Relaxed structures from a DFT study of (CH3)3CN adsorbed on Mo(110) precovered with 7.1 Cl per nm²

They can include metastable forms and reference structures, such as a clean host or a free molecule. Learned potentials proposed many of the starting structures, and made any amorphous part.

A slab (C4Cl8H9Mo64N), relaxed in rev-vdW-DF2 with the first 32 atoms held:
86
Lattice="10.9074 0 0 -3.6358 10.2836 0 0 0 25" pbc="T T F"
Mo 0 0 6
Mo 2.727 0 6
Mo 5.454 0 6
Mo 8.181 0 6
Mo -0.909 2.571 6
Mo 1.818 2.571 6
Mo 4.545 2.571 6
Mo 7.272 2.571 6
Mo -1.818 5.142 6
Mo 0.909 5.142 6
Mo 3.636 5.142 6
Mo 6.363 5.142 6
Mo -2.727 7.713 6
Mo 0 7.713 6
Mo 2.727 7.713 6
Mo 5.454 7.713 6
Mo 0.909 1.285 8.226
Mo 3.636 1.285 8.226
Mo 6.363 1.285 8.226
Mo 9.089 1.285 8.226
Mo 0 3.856 8.226
Mo 2.727 3.856 8.226
Mo 5.454 3.856 8.226
Mo 8.181 3.856 8.226
Mo -0.909 6.427 8.226
Mo 1.818 6.427 8.226
Mo 4.545 6.427 8.226
Mo 7.272 6.427 8.226
Mo -1.818 8.998 8.226
Mo 0.909 8.998 8.226
Mo 3.636 8.998 8.226
Mo 6.363 8.998 8.226
Mo 0.025 0.005 10.415
Mo -0.886 2.563 10.415
Mo 1.803 2.582 10.407
Mo 7.269 2.573 10.448
Mo 0.924 5.123 10.414
Mo 3.64 5.117 10.414
Mo -0.003 7.715 10.449
Mo 2.727 0 10.468
Mo 4.545 2.571 10.468
Mo 6.341 5.141 10.515
Mo 9.045 5.173 10.458
Mo -2.734 7.734 10.515
Mo 2.731 7.718 10.495
Mo 5.452 7.714 10.507
Mo 1.855 10.258 10.543
Mo 4.541 10.278 10.495
Mo 3.565 1.336 12.518
Mo 8.257 3.804 12.54
Mo -0.834 6.373 12.54
Mo 9.054 1.319 12.574
Mo -0.055 3.895 12.573
Mo 4.443 6.244 12.595
Mo 1.774 6.45 12.573
Mo 6.501 9.155 12.595
Mo 6.317 1.307 12.717
Mo 0.881 1.371 12.733
Mo 5.496 3.756 12.723
Mo 2.638 3.856 12.732
Mo -1.709 8.992 12.724
Mo 0.873 9.034 12.717
Mo 7.205 6.474 12.801
Mo 3.817 8.87 12.851
N 1.146 3.048 14.029
Cl 5.541 7.651 14.479
Cl 7.804 0.519 14.601
Cl 4.608 0.598 14.579
Cl 7.183 4.517 14.59
Cl 4.095 4.617 14.601
Cl -1.863 7.149 14.59
Cl 2.111 7.894 14.601
Cl -2.991 10.027 14.602
H 9.673 3.236 15.39
H 0.194 5.237 15.386
C 0.944 3.191 15.521
H 10.326 1.61 15.704
H 1.94 5.149 15.716
C -0.448 2.676 15.919
C 0.974 4.675 15.921
H 2 1.351 16.07
H 3.028 2.799 16.072
C 2.022 2.424 16.297
H -0.592 2.824 17.001
H 0.777 4.762 17.001
H 1.848 2.546 17.377

A slab (C4Cl8H9Mo64N), relaxed in rev-vdW-DF2 with the first 32 atoms held:
86
Lattice="10.9074 0 0 -3.6358 10.2836 0 0 0 25" pbc="T T F"
Mo 0 0 6
Mo 2.727 0 6
Mo 5.454 0 6
Mo 8.181 0 6
Mo -0.909 2.571 6
Mo 1.818 2.571 6
Mo 4.545 2.571 6
Mo 7.272 2.571 6
Mo -1.818 5.142 6
Mo 0.909 5.142 6
Mo 3.636 5.142 6
Mo 6.363 5.142 6
Mo -2.727 7.713 6
Mo 0 7.713 6
Mo 2.727 7.713 6
Mo 5.454 7.713 6
Mo 0.909 1.285 8.226
Mo 3.636 1.285 8.226
Mo 6.363 1.285 8.226
Mo 9.089 1.285 8.226
Mo 0 3.856 8.226
Mo 2.727 3.856 8.226
Mo 5.454 3.856 8.226
Mo 8.181 3.856 8.226
Mo -0.909 6.427 8.226
Mo 1.818 6.427 8.226
Mo 4.545 6.427 8.226
Mo 7.272 6.427 8.226
Mo -1.818 8.998 8.226
Mo 0.909 8.998 8.226
Mo 3.636 8.998 8.226
Mo 6.363 8.998 8.226
Mo 8.187 0.016 10.428
Mo 1.797 2.593 10.45
Mo 7.285 2.551 10.412
Mo 0.916 5.124 10.443
Mo 3.649 5.145 10.427
Mo 2.723 7.716 10.445
Mo -3.625 10.277 10.417
Mo -0.909 2.574 10.471
Mo 4.537 2.57 10.465
Mo 9.076 5.149 10.45
Mo 6.359 5.155 10.503
Mo -2.727 7.718 10.528
Mo -0.001 7.713 10.485
Mo 5.46 7.718 10.467
Mo -0.902 10.266 10.532
Mo 1.816 10.274 10.464
Mo 9.12 1.246 12.547
Mo 3.627 1.323 12.545
Mo 5.498 3.777 12.545
Mo 1.86 6.428 12.542
Mo 3.636 8.97 12.515
Mo -0.02 3.906 12.611
Mo -0.828 6.395 12.64
Mo 7.279 6.399 12.644
Mo 6.34 1.302 12.686
Mo 8.153 3.826 12.68
Mo 4.481 6.327 12.717
Mo -1.827 9.046 12.656
Mo 6.352 9.091 12.655
Mo 0.901 1.386 12.765
Mo 2.682 3.856 12.762
Mo 0.99 8.994 12.887
N 1.227 3.058 14.066
Cl 5.946 7.4 14.521
Cl 4.781 0.63 14.61
Cl 7.919 1.95 14.569
Cl 4.389 4.522 14.59
Cl 8.471 5.372 14.619
Cl 2.586 7.892 14.584
Cl -0.624 8.044 14.605
Cl -3.108 10.012 14.607
H 0.477 5.278 15.48
C 1.145 3.203 15.57
H -1.022 3.37 15.696
H 2.235 5.118 15.689
H -0.432 1.694 15.831
H 3.245 2.694 15.941
H 2.133 1.309 16.026
C 1.268 4.684 15.963
C -0.219 2.736 16.09
C 2.243 2.378 16.252
H 1.148 4.782 17.054
H -0.234 2.824 17.187
H 2.171 2.507 17.342
